Relaxed structures from a DFT study of the 180° domain wall on (10-10) in wurtzite Al0.500Zn0.250Ti0.250N

They can include metastable forms and reference structures, such as a clean host or a free molecule. Learned potentials proposed many of the starting structures, and made any amorphous part.

The alloy with the wall at one place (54 Al, 108 N, 27 Ti and 27 Zn atoms), relaxed in r2SCAN+rVV10:
216
Lattice="10.0833 0 0 0 9.5829 -0.0027 -0.0005 1.5918 24.9932" pbc="T T T"
N 2.823 2.292 0.95
N 2.626 5.424 0.925
N 7.724 5.489 0.913
Ti 4.767 2.275 0.953
N 7.797 2.321 1.021
Al 9.809 2.273 0.986
Zn 9.85 5.517 1.006
Zn 4.763 5.597 0.961
Al 4.727 8.613 0.952
N 7.815 8.673 0.963
Al 9.794 8.667 0.959
N 2.892 8.752 1.034
N 0.303 0.692 1.71
Al 2.191 0.64 1.829
Al 7.251 3.979 1.826
N 5.409 7.174 1.846
Ti 7.286 0.642 1.874
N 5.355 0.675 1.876
N 0.284 3.762 1.935
Ti 2.188 3.908 1.885
N 5.343 3.851 1.884
Al 7.243 7.048 1.865
N 0.153 7.192 1.914
Zn 2.143 7.174 1.921
N 2.827 0.685 3.631
Al 4.713 0.637 3.712
N 7.73 0.62 3.725
Zn 9.841 0.691 3.658
Ti 4.746 3.95 3.728
Al 9.757 3.912 3.729
N 2.84 4.013 3.734
N 7.792 3.95 3.662
Al 9.739 7.044 3.671
Zn 4.692 7.142 3.679
N 7.815 7.065 3.711
N 2.702 7.069 3.896
N 0.257 5.477 4.502
N 5.368 2.261 4.587
Ti 7.375 2.284 4.602
Al 7.231 5.537 4.626
N 0.273 8.584 4.631
Al 7.177 8.594 4.645
Ti 2.226 8.679 4.647
N 5.346 8.782 4.632
Zn 2.105 2.279 4.652
N 0.072 2.366 4.662
N 5.336 5.427 4.703
Al 2.115 5.518 4.716
N 7.824 2.33 6.445
Zn 9.747 5.463 6.447
N 7.84 8.555 6.424
Ti 4.703 2.291 6.492
Al 9.782 2.343 6.466
N 2.76 5.48 6.523
Al 4.661 5.528 6.486
N 7.676 5.51 6.467
Zn 4.654 8.632 6.46
Ti 9.793 8.647 6.474
N 2.811 2.314 6.611
N 2.599 8.71 6.559
N 5.317 3.911 7.302
Zn 7.247 0.616 7.418
Al 2.18 0.727 7.433
N 0.263 0.766 7.393
N 0.271 3.815 7.351
Ti 7.253 3.919 7.395
N 0.298 7.15 7.361
Al 2.171 7.067 7.433
Al 7.141 7.085 7.38
N 5.22 0.772 7.469
Al 2.119 3.925 7.457
N 5.265 6.998 7.458
Zn 9.78 3.951 9.243
Al 4.672 7.053 9.222
N 7.642 7.129 9.205
Zn 9.701 7.083 9.247
N 2.706 0.717 9.291
Ti 4.683 0.736 9.282
Ti 9.746 0.721 9.286
N 2.648 3.908 9.273
Zn 4.64 3.909 9.293
N 7.662 3.876 9.269
N 2.775 7.092 9.251
N 7.817 0.701 9.379
Al 2.141 8.641 10.127
Al 7.212 8.684 10.143
N 5.345 2.217 10.153
Al 7.219 2.293 10.23
Al 2.101 2.36 10.167
N 0.283 5.546 10.18
Al 2.112 5.494 10.169
Ti 7.211 5.524 10.168
N 5.281 8.655 10.164
N 0.219 2.214 10.255
N 5.296 5.601 10.266
N 0.275 8.782 10.255
N 7.815 8.637 11.926
N 2.619 2.337 11.988
Zn 4.635 2.371 12.014
N 7.83 2.392 11.994
N 2.764 5.507 12.014
N 7.671 5.476 12.047
Zn 9.761 5.464 12.022
N 2.729 8.588 11.97
Ti 4.681 8.616 12.032
Al 9.742 8.729 12.033
Al 9.726 2.339 12.069
Al 4.664 5.461 12.059
N 0.269 3.829 12.901
Al 2.111 3.933 12.91
Al 7.178 3.859 12.93
N 5.283 3.961 12.95
Al 2.027 7.022 12.863
Ti 7.414 7.095 12.948
N 0.245 10.288 12.946
Ti 2.241 10.323 12.912
Zn 7.283 10.327 12.892
N 5.364 7.061 12.953
N 0.11 7.221 12.99
N 5.002 10.175 12.955
N 2.217 7.058 14.732
N 2.489 3.907 14.768
Al 5.31 3.926 14.819
N 7.256 3.951 14.813
Ti 5.347 10.293 14.836
N 2.311 10.42 14.797
Zn 0.22 3.856 14.856
Al 5.41 7.073 14.85
Al 0.304 7.153 14.852
N 7.337 7.157 14.918
N 7.203 10.215 14.886
Al 0.351 10.322 14.877
N 4.813 5.538 15.629
Al 2.848 2.371 15.745
Ti 2.855 5.512 15.692
N 9.749 5.608 15.663
N 4.872 8.63 15.726
Zn 2.816 8.684 15.697
N 9.832 8.735 15.746
Al 7.952 8.756 15.747
N 9.906 2.197 15.824
N 4.782 2.339 15.768
Zn 7.932 2.311 15.805
Ti 7.917 5.455 15.764
N 2.354 5.424 17.508
Al 0.322 2.311 17.589
N 2.25 2.332 17.564
Al 5.415 2.376 17.585
Zn 5.359 5.401 17.579
Zn 0.336 5.458 17.6
Al 0.313 8.733 17.584
Ti 5.371 8.704 17.578
N 2.207 8.763 17.6
N 7.337 8.773 17.577
N 7.435 5.437 17.669
N 7.265 2.296 17.751
N 4.712 3.796 18.466
N 9.821 3.795 18.547
Al 2.865 3.917 18.513
Zn 2.793 7.058 18.524
Ti 7.885 7.099 18.526
N 4.993 7.171 18.528
N 9.723 7.218 18.481
Ti 2.768 10.296 18.497
N 4.769 10.326 18.469
N 9.852 10.291 18.521
Al 7.956 10.352 18.541
Al 7.969 3.827 18.557
Al 0.36 3.832 20.319
Zn 5.402 3.855 20.298
N 2.229 3.987 20.268
N 2.259 10.185 20.326
N 7.452 3.872 20.402
Zn 0.427 7.096 20.368
Ti 5.247 7.072 20.418
N 7.283 7.133 20.43
Al 0.339 10.301 20.35
Ti 5.361 10.331 20.395
N 7.327 10.261 20.377
N 2.46 7.088 20.478
N 9.829 2.268 21.173
Al 2.853 5.44 21.24
N 4.761 5.499 21.233
Al 7.98 2.273 21.281
Zn 2.854 2.36 21.279
N 9.826 5.37 21.323
Ti 7.942 5.457 21.29
Al 2.85 8.688 21.296
Al 7.927 8.711 21.327
N 9.791 8.788 21.293
N 4.945 2.207 21.379
N 4.802 8.75 21.38
Zn 0.403 2.255 23.095
N 7.369 2.264 23.112
N 2.282 5.414 23.11
Al 0.369 5.453 23.114
Zn 5.392 5.503 23.126
N 7.345 8.636 23.13
Ti 0.314 8.701 23.122
N 2.243 8.652 23.075
Al 5.43 2.228 23.18
N 2.346 2.372 23.159
N 7.433 5.513 23.163
Al 5.44 8.718 23.213
N 9.879 7.047 23.914
N 4.717 7.174 23.937
Al 2.909 3.853 23.97
Ti 7.915 3.888 24.041
Ti 2.851 7.076 24.023
Al 7.843 10.235 24.036
N 4.885 3.805 24.073
N 9.783 3.987 24.099
Al 7.971 7.108 24.07
N 9.753 10.198 24.079
Zn 2.858 10.336 24.055
N 5.092 10.273 24.112

The alloy with the wall at one place (54 Al, 108 N, 27 Ti and 27 Zn atoms), relaxed in r2SCAN+rVV10:
216
Lattice="10.0833 0 0.0002 0 9.5829 -0.0067 -0.0001 1.5812 25.0015" pbc="T T T"
N 2.813 2.291 0.856
Al 4.694 2.294 0.942
N 7.866 5.431 0.947
Ti 4.693 5.535 0.944
N 2.736 8.67 0.939
Al 4.703 8.718 0.923
N 7.639 8.765 0.884
N 7.774 2.346 1.003
Al 9.748 2.386 0.996
Al 9.757 5.53 0.967
N 2.788 5.623 0.976
Zn 9.823 8.651 0.982
N 5.267 0.729 1.737
Ti 2.151 0.737 1.823
Ti 7.18 0.66 1.845
N 0.277 0.839 1.756
Zn 2.129 3.888 1.844
N 5.327 3.859 1.817
Al 7.254 3.963 1.839
N 5.153 7.129 1.838
N 0.149 3.94 1.867
Zn 7.255 7.083 1.89
Al 2.135 7.155 1.898
N 0.287 6.996 1.967
Al 9.728 4.003 3.643
N 2.631 0.648 3.654
N 7.69 0.627 3.739
Zn 9.812 0.606 3.663
Zn 4.667 0.65 3.729
Ti 4.748 3.869 3.719
N 7.772 4.006 3.657
N 2.779 7.12 3.716
Al 9.734 7.111 3.725
Al 4.688 7.16 3.675
N 2.838 3.952 3.764
N 7.865 7.076 3.83
Ti 7.833 2.295 4.63
N 9.887 2.417 4.596
N 0.263 5.48 4.642
Ti 2.208 5.514 4.65
N 5.304 5.543 4.584
Al 7.251 5.54 4.628
N 5.356 8.585 4.562
Al 7.187 8.614 4.639
Zn 2.036 2.252 4.676
N 5.322 2.382 4.67
N 0.261 8.588 4.669
Al 2.13 8.714 4.663
Zn 4.633 8.62 6.412
N 2.688 8.781 6.406
Ti 4.731 2.26 6.486
N 2.862 5.402 6.464
N 7.77 5.433 6.462
Ti 4.768 5.52 6.496
Al 9.725 5.505 6.475
N 7.814 8.646 6.469
Al 9.781 8.639 6.455
N 2.786 2.275 6.594
N 7.667 2.324 6.555
Zn 9.824 2.294 6.599
N 0.098 7.056 7.3
N 0.23 0.575 7.441
Al 2.134 0.638 7.388
N 5.378 0.704 7.362
Ti 7.245 0.664 7.391
Al 2.2 3.881 7.426
Al 7.206 3.915 7.433
N 0.316 4.028 7.416
Al 7.283 7.049 7.375
Zn 2.11 7.174 7.441
N 5.292 3.91 7.454
N 5.374 6.991 7.478
N 2.641 0.625 9.241
Al 9.81 0.65 9.23
N 2.813 3.826 9.197
N 7.791 3.873 9.228
N 7.692 7.038 9.232
Zn 9.803 7.045 9.226
Zn 4.659 0.704 9.286
N 7.861 0.717 9.27
Al 4.696 3.883 9.325
Ti 9.776 3.921 9.257
Al 4.699 7.036 9.264
N 2.865 7.186 9.293
N 0.28 2.257 10.04
Ti 2.217 2.259 10.149
N 5.352 2.347 10.073
Al 7.231 5.44 10.13
N 5.308 5.468 10.14
Al 2.113 8.628 10.121
Ti 7.394 8.63 10.144
Al 7.203 2.301 10.186
Zn 2.263 5.53 10.168
N 5.43 8.579 10.179
N 0.169 8.738 10.242
N 0.049 5.388 10.267
N 2.358 2.215 12.043
N 7.52 2.271 12.033
Al 5.34 5.415 12.037
N 7.316 5.444 12.041
Zn 0.24 2.308 12.129
Zn 5.343 2.374 12.061
Al 0.378 5.44 12.111
N 2.211 5.567 12.138
N 2.309 8.636 12.058
Al 0.334 8.658 12.092
Ti 5.304 8.657 12.069
N 7.284 8.702 12.145
N 9.749 7.073 12.861
Al 7.942 3.842 12.984
Zn 2.889 3.946 13.032
N 4.835 3.971 12.951
N 9.811 3.986 13.046
Al 2.848 7.035 12.958
N 4.825 7.04 12.955
Ti 7.899 6.999 12.96
N 4.722 10.219 13.009
Ti 2.754 10.279 13.006
Al 8.004 10.344 12.956
N 9.853 10.127 13.063
Al 0.318 3.854 14.816
Zn 5.411 3.909 14.796
N 7.424 3.876 14.802
Al 5.346 7.001 14.808
N 7.294 6.994 14.835
Zn 0.35 7.074 14.822
N 2.354 7.058 14.757
Ti 5.35 10.336 14.836
N 7.321 10.324 14.791
Al 0.318 10.307 14.853
N 2.229 10.376 14.854
N 2.208 3.858 14.987
N 9.793 2.278 15.635
Al 7.949 2.368 15.741
N 4.692 5.563 15.728
N 4.981 8.653 15.681
Ti 7.868 8.668 15.733
N 4.747 2.219 15.817
Al 2.825 2.311 15.832
Al 7.927 5.385 15.758
N 9.829 5.409 15.773
Ti 2.821 5.496 15.757
Zn 2.815 8.684 15.788
N 9.755 8.765 15.828
N 7.396 5.414 17.52
Zn 0.368 2.303 17.554
N 2.38 2.277 17.646
Al 5.358 2.321 17.605
N 7.288 2.329 17.564
Zn 5.403 5.418 17.59
Ti 0.26 5.456 17.614
Al 0.378 8.718 17.611
Ti 5.299 8.675 17.595
N 7.26 8.714 17.553
N 2.252 5.475 17.707
N 2.261 8.696 17.726
N 4.8 10.275 18.41
Al 7.88 3.92 18.487
N 9.752 3.951 18.506
Zn 7.889 7.007 18.537
N 9.938 7.147 18.538
N 9.749 10.202 18.473
Ti 7.919 10.299 18.516
Al 2.89 3.83 18.569
N 4.774 3.787 18.58
Al 2.778 7.098 18.563
N 4.689 7.14 18.563
Al 2.859 10.3 18.555
Al 5.36 3.834 20.338
N 7.28 3.949 20.319
Zn 0.383 3.882 20.375
N 2.388 3.858 20.38
Ti 0.304 7.083 20.419
N 2.267 7.06 20.432
Ti 5.362 7.097 20.375
N 7.412 10.216 20.366
Zn 0.385 10.316 20.383
N 2.411 10.299 20.381
Zn 5.362 10.28 20.392
N 7.296 7.1 20.481
N 4.718 8.573 21.25
Al 2.929 2.29 21.294
Ti 7.878 2.296 21.285
N 9.667 2.327 21.296
Al 2.828 5.417 21.252
N 4.752 5.436 21.259
Al 7.895 5.486 21.259
Al 2.857 8.723 21.27
Al 7.943 8.668 21.341
N 4.847 2.369 21.368
N 9.77 5.572 21.42
N 9.843 8.598 21.377
N 2.369 2.296 23.108
N 2.3 5.383 23.079
N 7.214 5.419 23.05
Ti 5.287 5.478 23.124
N 2.286 8.756 23.089
Zn 5.4 8.756 23.137
N 7.378 8.769 23.078
Al 5.366 2.241 23.151
Zn 0.356 2.261 23.168
N 7.288 2.263 23.203
Al 0.361 5.483 23.172
Al 0.343 8.714 23.178
Al 2.868 3.825 23.984
N 4.857 3.872 24.042
Al 7.964 10.23 24.04
N 9.812 10.192 24.014
Al 2.859 10.322 24.012
Ti 7.865 3.899 24.062
N 9.75 4.03 24.101
N 4.649 7.012 24.051
Ti 2.466 7.105 24.067
Zn 7.645 7.156 24.058
N 4.742 10.36 24.075
N 0.349 7.081 24.171

The alloy with the wall at one place (54 Al, 108 N, 27 Ti and 27 Zn atoms), relaxed in r2SCAN+rVV10:
216
Lattice="10.0833 0 0 0 9.583 0 0.0003 1.5636 25.0026" pbc="T T T"
N 2.804 2.293 0.853
Al 4.686 2.297 0.938
N 7.86 5.433 0.948
Ti 4.688 5.536 0.941
N 2.729 8.673 0.936
Al 4.697 8.721 0.919
N 7.632 8.765 0.882
N 7.77 2.348 0.997
Al 9.743 2.388 0.998
Al 9.751 5.531 0.97
N 2.782 5.624 0.974
Zn 9.814 8.652 0.983
N 5.258 0.734 1.731
Ti 2.143 0.739 1.821
Ti 7.171 0.664 1.839
N 0.27 0.839 1.761
Zn 2.122 3.89 1.844
N 5.319 3.86 1.814
Al 7.247 3.962 1.836
N 5.147 7.131 1.829
N 0.143 3.942 1.872
Zn 7.249 7.084 1.892
Al 2.126 7.156 1.893
N 0.278 6.999 1.972
Al 9.719 4.002 3.648
N 7.685 0.632 3.726
Zn 9.801 0.6 3.668
N 2.619 0.654 3.656
Zn 4.656 0.667 3.724
Ti 4.739 3.871 3.718
N 7.765 4.001 3.651
N 2.77 7.122 3.709
Al 9.723 7.111 3.732
Al 4.68 7.16 3.664
N 2.824 3.948 3.769
N 7.855 7.076 3.837
N 5.34 8.595 4.534
Ti 7.824 2.293 4.635
N 9.879 2.415 4.603
N 0.261 5.485 4.65
Ti 2.21 5.516 4.647
N 5.285 5.546 4.567
Al 7.224 5.535 4.618
Al 7.167 8.622 4.631
Al 2.124 8.711 4.647
Zn 2.003 2.254 4.67
N 5.322 2.392 4.676
N 0.259 8.58 4.688
N 7.729 5.374 6.431
Zn 4.679 8.612 6.397
N 7.78 8.712 6.439
N 2.7 8.775 6.387
Ti 4.722 2.274 6.494
N 2.86 5.408 6.466
Ti 4.824 5.523 6.52
Al 9.673 5.468 6.456
Al 9.745 8.66 6.463
N 2.779 2.272 6.602
N 7.672 2.312 6.569
Zn 9.789 2.262 6.623
N 5.334 0.708 7.338
N 0.238 0.561 7.443
Al 2.148 0.631 7.367
Ti 7.222 0.663 7.405
Al 2.184 3.883 7.363
Al 7.229 3.896 7.431
N 0.277 4.012 7.376
N 5.385 6.996 7.436
Al 7.697 7.046 7.412
N 9.713 7.049 7.372
Zn 2.404 7.169 7.413
N 5.287 3.893 7.468
N 2.256 3.832 9.249
Zn 0.338 7.027 9.249
N 2.289 0.621 9.302
Al 0.345 0.65 9.302
Zn 5.304 0.674 9.349
N 7.45 0.696 9.341
Ti 0.322 3.908 9.307
N 7.367 3.859 9.314
Al 5.42 7.011 9.295
N 7.364 7.049 9.332
N 2.308 7.125 9.299
Al 5.423 3.903 9.386
N 9.861 2.249 10.08
N 4.745 2.361 10.131
Ti 2.87 2.269 10.178
Al 7.985 2.305 10.226
Al 7.908 5.438 10.221
N 4.972 5.476 10.214
N 4.785 8.543 10.232
Al 2.843 8.607 10.159
Ti 7.942 8.671 10.211
N 9.767 5.388 10.303
Zn 2.908 5.532 10.252
N 9.799 8.77 10.308
N 2.337 2.21 12.016
N 7.507 2.273 12.037
Zn 5.464 2.373 12.033
Al 5.382 5.419 12.032
N 2.292 8.632 12.03
Ti 5.311 8.658 12.041
Zn 0.305 2.317 12.099
Al 0.377 5.442 12.072
N 7.328 5.454 12.054
N 2.202 5.561 12.105
Al 0.362 8.656 12.072
N 7.292 8.717 12.109
N 4.867 3.957 12.934
Al 2.845 7.025 12.95
N 9.753 7.078 12.856
Zn 2.913 3.948 13.017
Al 7.954 3.851 13.008
N 9.823 3.987 13.037
Ti 7.901 7.02 12.973
N 4.835 7.051 12.963
N 4.713 10.21 12.993
Ti 2.741 10.283 13
Al 8.021 10.339 12.966
N 9.876 10.128 13.062
N 2.354 7.059 14.748
Al 0.327 3.857 14.805
Zn 5.412 3.91 14.789
N 7.429 3.879 14.813
Al 5.346 7.01 14.808
N 7.297 7.002 14.843
Zn 0.35 7.075 14.813
Ti 5.346 10.335 14.824
N 7.323 10.326 14.787
Al 0.323 10.309 14.852
N 2.234 10.38 14.851
N 2.219 3.859 14.973
N 9.798 2.282 15.633
Al 7.954 2.369 15.745
N 4.694 5.566 15.723
N 4.979 8.66 15.684
Ti 7.872 8.674 15.739
N 4.753 2.216 15.812
Al 2.832 2.314 15.827
Al 7.933 5.39 15.763
N 9.835 5.41 15.77
Ti 2.824 5.498 15.751
Zn 2.816 8.684 15.784
N 9.758 8.768 15.828
N 7.398 5.418 17.522
Zn 0.371 2.306 17.552
N 2.383 2.28 17.641
Al 5.359 2.322 17.602
N 7.29 2.33 17.564
Zn 5.404 5.42 17.586
Ti 0.263 5.459 17.612
Al 0.379 8.721 17.611
Ti 5.299 8.679 17.596
N 7.261 8.719 17.556
N 2.255 5.477 17.701
N 2.263 8.698 17.722
N 4.8 10.279 18.41
Al 7.881 3.923 18.487
N 9.754 3.953 18.504
Zn 7.89 7.01 18.539
N 9.939 7.149 18.537
N 9.751 10.205 18.472
Ti 7.922 10.302 18.519
Al 2.892 3.832 18.565
N 4.776 3.789 18.576
Al 2.779 7.1 18.56
N 4.689 7.142 18.56
Al 2.859 10.303 18.552
Al 5.359 3.836 20.336
N 7.279 3.951 20.318
Zn 0.382 3.885 20.373
N 2.387 3.86 20.375
Ti 0.302 7.085 20.419
N 2.266 7.062 20.429
Ti 5.36 7.1 20.373
N 7.411 10.219 20.367
Zn 0.384 10.318 20.384
N 2.41 10.302 20.378
Zn 5.36 10.283 20.392
N 7.294 7.103 20.48
Al 2.826 5.419 21.249
N 4.716 8.575 21.248
Al 2.927 2.292 21.291
Ti 7.876 2.298 21.285
N 9.665 2.33 21.295
N 4.75 5.438 21.256
Al 7.893 5.489 21.259
Al 2.854 8.725 21.268
Al 7.941 8.671 21.341
N 4.845 2.372 21.365
N 9.768 5.574 21.419
N 9.841 8.6 21.376
N 7.211 5.421 23.049
Al 5.361 2.244 23.149
N 2.364 2.298 23.104
N 2.295 5.386 23.075
Ti 5.284 5.48 23.122
N 2.281 8.758 23.087
Zn 5.396 8.758 23.136
N 7.374 8.771 23.078
Zn 0.352 2.263 23.167
N 7.284 2.265 23.203
Al 0.357 5.486 23.172
Al 0.339 8.716 23.178
Al 2.862 3.827 23.981
N 4.849 3.875 24.038
N 4.642 7.014 24.047
Al 7.959 10.232 24.039
N 9.808 10.194 24.014
Al 2.854 10.324 24.009
Ti 7.864 3.901 24.06
N 9.75 4.032 24.102
Ti 2.462 7.107 24.064
Zn 7.641 7.159 24.059
N 4.736 10.363 24.072
N 0.344 7.083 24.172

The alloy with the wall at one place (54 Al, 108 N, 27 Ti and 27 Zn atoms), relaxed in r2SCAN+rVV10:
216
Lattice="10.0833 0 0 0 9.583 0 0.0003 1.5636 25.0026" pbc="T T T"
N 2.824 2.295 0.86
Al 4.705 2.298 0.947
Ti 4.704 5.54 0.949
N 2.747 8.674 0.942
Al 4.714 8.722 0.927
N 7.649 8.77 0.889
N 7.784 2.351 1.009
Al 9.758 2.391 1.002
N 7.877 5.436 0.953
Al 9.767 5.534 0.973
N 2.799 5.627 0.98
Zn 9.833 8.655 0.988
N 5.277 0.734 1.741
Ti 2.16 0.741 1.826
N 0.286 0.843 1.762
Zn 2.138 3.892 1.847
N 5.337 3.864 1.821
Al 7.264 3.969 1.845
N 5.163 7.134 1.843
Ti 7.19 0.664 1.851
N 0.158 3.945 1.874
Zn 7.264 7.087 1.896
Al 2.144 7.159 1.902
N 0.296 7 1.973
Al 9.735 4.008 3.65
N 7.697 0.633 3.746
Zn 9.819 0.613 3.669
N 2.639 0.652 3.656
Zn 4.675 0.655 3.733
Ti 4.757 3.875 3.722
N 7.779 4.013 3.664
N 2.787 7.126 3.719
Al 9.741 7.117 3.731
Al 4.696 7.166 3.679
N 2.847 3.957 3.765
N 7.873 7.082 3.836
Ti 7.836 2.302 4.639
N 9.894 2.423 4.6
N 0.269 5.485 4.649
N 5.313 5.55 4.587
Al 7.259 5.548 4.636
N 5.363 8.589 4.567
Al 7.193 8.62 4.647
Zn 2.044 2.257 4.676
N 5.335 2.388 4.672
Ti 2.215 5.519 4.651
N 0.267 8.594 4.674
Al 2.135 8.719 4.666
Zn 4.635 8.626 6.415
N 2.691 8.787 6.409
Ti 4.741 2.265 6.486
N 2.869 5.406 6.462
N 7.775 5.444 6.472
Ti 4.775 5.53 6.495
Al 9.728 5.512 6.481
Al 9.783 8.645 6.46
N 7.818 8.653 6.477
N 2.796 2.279 6.59
N 7.674 2.336 6.566
Zn 9.829 2.297 6.6
N 0.092 7.063 7.309
N 0.231 0.583 7.445
Al 2.137 0.644 7.391
N 5.39 0.707 7.359
Ti 7.258 0.671 7.402
Al 2.211 3.885 7.425
Al 7.218 3.928 7.446
N 0.324 4.03 7.421
Al 7.293 7.059 7.396
Zn 2.104 7.179 7.443
N 5.303 3.922 7.451
N 5.379 6.999 7.485
N 2.649 0.641 9.237
Al 9.821 0.65 9.24
N 2.821 3.823 9.191
N 7.803 3.898 9.248
Zn 9.802 7.068 9.238
Zn 4.661 0.724 9.265
N 7.859 0.715 9.285
Al 4.706 3.897 9.307
Ti 9.792 3.919 9.254
Al 4.682 7.03 9.257
N 7.685 7.06 9.263
N 2.849 7.175 9.282
N 0.284 2.262 10.067
N 5.356 2.364 10.071
Al 2.137 8.632 10.127
Ti 2.216 2.271 10.151
Al 7.189 2.316 10.202
Zn 2.201 5.529 10.202
N 5.303 5.476 10.173
Al 7.191 5.458 10.172
N 5.384 8.585 10.214
Ti 7.304 8.649 10.167
N 0.246 8.754 10.248
N 0.151 5.392 10.253
N 2.7 2.211 11.998
N 7.727 2.263 11.998
Zn 4.721 2.386 11.959
Al 4.694 5.416 12.003
N 7.817 5.451 11.99
N 2.785 8.621 12.008
Ti 4.72 8.613 12.01
Al 9.812 8.663 12.024
Zn 9.759 2.31 12.102
Al 9.771 5.43 12.058
N 2.876 5.58 12.078
N 7.847 8.71 12.079
N 0.179 7.064 12.824
Al 7.234 3.835 12.94
Zn 2.207 3.954 12.939
N 5.384 3.97 12.855
Al 2.112 7.008 12.896
N 5.418 7.039 12.922
Ti 7.378 7.017 12.942
N 5.282 10.171 12.917
Al 7.235 10.332 12.885
N 0.152 3.967 13.017
N 0.29 10.137 13.019
Ti 2.2 10.271 12.963
N 2.367 7.049 14.747
Al 0.317 3.848 14.838
Zn 5.332 3.906 14.82
N 7.447 3.875 14.807
Al 5.367 7.006 14.839
Ti 5.295 10.304 14.848
N 7.294 10.323 14.816
N 7.352 7.005 14.883
Zn 0.292 7.066 14.854
Al 0.367 10.305 14.907
N 2.326 10.384 14.878
N 2.239 3.861 15.022
N 9.806 2.265 15.644
Al 7.959 2.363 15.72
Ti 2.838 5.507 15.742
N 4.72 5.565 15.725
N 4.966 8.63 15.697
Ti 7.889 8.689 15.738
N 4.773 2.233 15.821
Al 2.864 2.324 15.85
Al 7.947 5.37 15.763
N 9.837 5.394 15.793
Zn 2.817 8.656 15.784
N 9.779 8.78 15.833
N 7.411 5.41 17.527
Zn 0.386 2.303 17.569
Al 5.383 2.322 17.609
N 7.311 2.327 17.564
Zn 5.422 5.414 17.596
Ti 0.285 5.454 17.624
Al 0.397 8.717 17.626
Ti 5.316 8.671 17.608
N 7.277 8.716 17.556
N 2.397 2.277 17.657
N 2.275 5.477 17.709
N 2.277 8.694 17.731
N 4.818 10.275 18.411
Al 7.898 3.918 18.49
N 9.771 3.95 18.515
Zn 7.905 7.003 18.539
N 9.952 7.147 18.543
N 9.767 10.201 18.481
Ti 7.936 10.301 18.521
Al 2.908 3.833 18.573
N 4.792 3.785 18.584
Al 2.794 7.096 18.569
N 4.706 7.137 18.57
Al 2.875 10.299 18.56
Al 5.376 3.834 20.343
N 7.295 3.949 20.324
Zn 0.4 3.883 20.383
N 2.405 3.86 20.384
Ti 0.318 7.084 20.425
N 2.282 7.061 20.438
Ti 5.379 7.097 20.383
N 7.427 10.218 20.371
Zn 0.402 10.316 20.392
N 2.428 10.299 20.386
Zn 5.377 10.281 20.399
N 7.311 7.101 20.485
Al 2.944 2.291 21.299
Ti 7.893 2.297 21.291
N 9.682 2.328 21.302
Al 2.843 5.418 21.258
N 4.767 5.437 21.265
Al 7.909 5.487 21.264
N 4.733 8.574 21.254
Al 2.872 8.723 21.275
Al 7.957 8.67 21.346
N 4.862 2.369 21.372
N 9.784 5.573 21.426
N 9.858 8.599 21.382
N 2.382 2.298 23.112
N 2.312 5.385 23.084
N 7.227 5.421 23.055
Ti 5.301 5.48 23.13
N 2.299 8.758 23.094
Zn 5.413 8.758 23.143
N 7.391 8.772 23.083
Al 5.379 2.244 23.156
Zn 0.369 2.264 23.175
N 7.301 2.265 23.209
Al 0.374 5.485 23.179
Al 0.356 8.716 23.184
Al 2.881 3.827 23.988
N 4.869 3.874 24.047
Al 7.976 10.233 24.045
N 9.824 10.194 24.019
Al 2.872 10.324 24.016
Ti 7.876 3.901 24.069
N 9.762 4.033 24.107
N 4.66 7.015 24.055
Ti 2.478 7.107 24.071
Zn 7.658 7.159 24.063
N 4.755 10.362 24.08
N 0.361 7.083 24.177
